Relaxed structures: P-62m TaN(10-11) on P4/nmm SnO(001)

2 cells of TaN(10-11) on 4 of SnO(001), with [1-210] along [110]; the film is strained by +3.4% and +0.3% in the plane and −0.8% along its normal. The learned potential PET-MAD placed the film on the substrate, for up to three pairs of terminations. DFT then relaxed up to 6 Å on each side of the interface, with the rest of the substrate held and the rest of the film rigid, and the same atoms of each slab alone.

The interface (30 N, 40 O, 40 Sn and 30 Ta atoms), relaxed in r2SCAN+rVV10:
140
Lattice="3.7972 3.7972 0 -7.5945 7.5945 0 0 0 48" pbc="T T F"
Sn -0.005 1.901 6.513
Sn -3.802 5.698 6.513
Sn -0.005 5.698 6.513
Sn -3.802 9.496 6.513
O 1.893 1.902 7.675
O -0.006 3.801 7.675
O 3.792 3.801 7.675
O -1.905 5.699 7.675
O 1.892 5.699 7.675
O -3.803 7.598 7.675
O -0.006 7.598 7.675
O -1.905 9.496 7.675
Sn -1.903 3.801 8.828
Sn 1.894 3.801 8.828
Sn -5.7 7.598 8.828
Sn -1.903 7.598 8.828
Sn 0 1.899 11.419
Sn -3.797 5.696 11.419
Sn 0 5.696 11.419
Sn -3.797 9.493 11.419
O 0 0 12.57
O -1.899 1.899 12.57
O 1.899 1.899 12.57
O -3.797 3.797 12.57
O 0 3.797 12.57
O -5.696 5.696 12.57
O -1.899 5.696 12.57
O -3.797 7.594 12.57
Sn -1.899 3.797 13.722
Sn 1.899 3.797 13.722
Sn -5.696 7.594 13.722
Sn -1.899 7.594 13.722
Sn 0 1.899 16.189
Sn -3.797 5.696 16.189
Sn 0 5.696 16.189
Sn -3.797 9.493 16.189
O 0 0 17.341
O -1.899 1.899 17.341
O 1.899 1.899 17.341
O -3.797 3.797 17.341
O 0 3.797 17.341
O -5.696 5.696 17.341
O -1.899 5.696 17.341
O -3.797 7.594 17.341
Sn -1.899 3.797 18.493
Sn 1.899 3.797 18.493
Sn -5.696 7.594 18.493
Sn -1.899 7.594 18.493
Sn 0 1.899 20.96
Sn -3.797 5.696 20.96
Sn 0 5.696 20.96
Sn -3.797 9.493 20.96
O 0 0 22.112
O -1.899 1.899 22.112
O 1.899 1.899 22.112
O -3.797 3.797 22.112
O 0 3.797 22.112
O -5.696 5.696 22.112
O -1.899 5.696 22.112
O -3.797 7.594 22.112
Sn -1.899 3.797 23.264
Sn 1.899 3.797 23.264
Sn -5.696 7.594 23.264
Sn -1.899 7.594 23.264
Sn -3.66 5.702 25.77
Sn -3.918 9.454 25.788
Sn -0.043 1.91 25.899
Sn 0.136 5.819 25.875
O -1.93 9.443 26.704
O 0.148 3.869 26.825
O -3.796 7.579 26.866
O -1.741 5.855 26.968
O -1.821 2.074 27.118
O -3.659 3.994 27.123
O -5.851 9.327 27.147
O -3.953 11.22 27.116
Sn -1.88 7.712 28.035
Sn -5.715 7.388 28.05
Sn 1.813 3.717 28.189
Sn -1.806 3.899 28.263
N 0.309 6.854 30.067
N -5.358 8.972 30.188
Ta 0.871 5.021 30.616
Ta -4.924 7.017 30.661
N -3.001 5.907 30.943
Ta 0.439 1.586 31.021
Ta -1.481 7.26 30.951
N 2.742 4.021 31.068
Ta -2.023 4.026 31.273
Ta -3.875 9.775 31.354
N 0.101 3.427 31.872
N -1.789 9.113 31.85
N 1.422 5.944 32.435
N -4.247 7.849 32.479
Ta -3.716 5.793 32.942
Ta 1.972 3.898 32.997
N -1.854 4.751 33.342
Ta -0.376 6.215 33.372
Ta -6.061 8.116 33.398
N -3.74 10.446 33.391
Ta -0.811 2.884 33.741
Ta -2.701 8.574 33.746
N 1.238 2.327 34.32
N -0.654 8.014 34.304
N -3.138 6.709 34.844
N 2.558 4.821 34.856
Ta -2.59 4.659 35.377
Ta -4.49 10.354 35.39
N -0.722 3.634 35.781
Ta 0.758 5.087 35.779
Ta -4.938 6.985 35.779
N -2.621 9.33 35.781
Ta 0.325 1.753 36.182
Ta -1.574 7.449 36.182
N 0.484 6.876 36.716
N -5.212 8.775 36.716
N 3.685 3.686 37.262
N -2.011 5.584 37.262
Ta -1.455 3.537 37.817
Ta -3.354 9.233 37.817
N 0.414 2.491 38.205
Ta 1.896 3.929 38.207
Ta -3.8 5.827 38.207
N -1.485 8.187 38.205
Ta -0.444 6.305 38.592
Ta -6.14 8.204 38.592
N 1.608 5.756 39.101
N -4.088 7.655 39.101
N -0.931 4.441 39.731
N -2.83 10.137 39.731
Ta -0.215 2.327 40.236
Ta -2.113 8.023 40.236
Ta -2.785 4.806 40.585
Ta -4.683 10.502 40.585
N -0.259 7.036 40.687
N -5.955 8.935 40.687
Ta 0.791 5.155 40.852
Ta -4.905 7.054 40.852
N 2.627 4.682 41.444
N -3.068 6.581 41.444

The strained slab of P-62m TaN(10-11) alone (30 N and 30 Ta atoms), relaxed in r2SCAN+rVV10:
60
Lattice="3.7972 3.7972 0 -7.5945 7.5945 0 0 0 25.6" pbc="T T F"
N 0.383 7.002 7.162
N -5.313 8.901 7.162
Ta 0.843 5.161 7.707
Ta -4.853 7.06 7.707
Ta 0.509 1.591 8.026
N 2.757 4.079 7.961
N -2.939 5.978 7.961
Ta -1.39 7.287 8.026
Ta -1.938 4.127 8.319
Ta -3.837 9.823 8.319
N 0.159 3.445 8.895
N -1.739 9.141 8.895
N 1.461 5.969 9.478
N -4.234 7.868 9.478
Ta 2.009 3.916 9.983
Ta -3.687 5.814 9.983
N -1.811 4.772 10.381
Ta -0.351 6.24 10.404
Ta -6.047 8.139 10.404
N -3.71 10.467 10.381
Ta -0.771 2.905 10.766
Ta -2.67 8.601 10.766
N 1.273 2.353 11.334
N -0.625 8.049 11.334
N 2.589 4.84 11.864
N -3.107 6.738 11.864
Ta -2.557 4.686 12.398
Ta -4.456 10.381 12.398
N -0.687 3.66 12.799
Ta 0.793 5.113 12.797
Ta -4.902 7.011 12.797
N -2.586 9.356 12.799
Ta 0.36 1.779 13.2
Ta -1.538 7.475 13.2
N 0.52 6.902 13.734
N -5.176 8.801 13.734
N -1.975 5.61 14.279
N -3.874 11.306 14.279
Ta -1.419 3.563 14.835
Ta -3.318 9.259 14.835
N 0.449 2.517 15.223
Ta 1.932 3.955 15.225
Ta -3.764 5.853 15.225
N -1.449 8.213 15.223
Ta -0.409 6.331 15.61
Ta -6.105 8.23 15.61
N 1.644 5.782 16.119
N -4.052 7.681 16.119
N -0.896 4.467 16.749
N -2.795 10.163 16.749
Ta -0.179 2.353 17.254
Ta -2.078 8.049 17.254
Ta -2.749 4.832 17.602
Ta -4.648 10.528 17.602
N -0.223 7.062 17.705
N -5.919 8.96 17.705
Ta 0.826 5.181 17.869
Ta -4.87 7.08 17.869
N 2.663 4.708 18.461
N -3.033 6.606 18.461
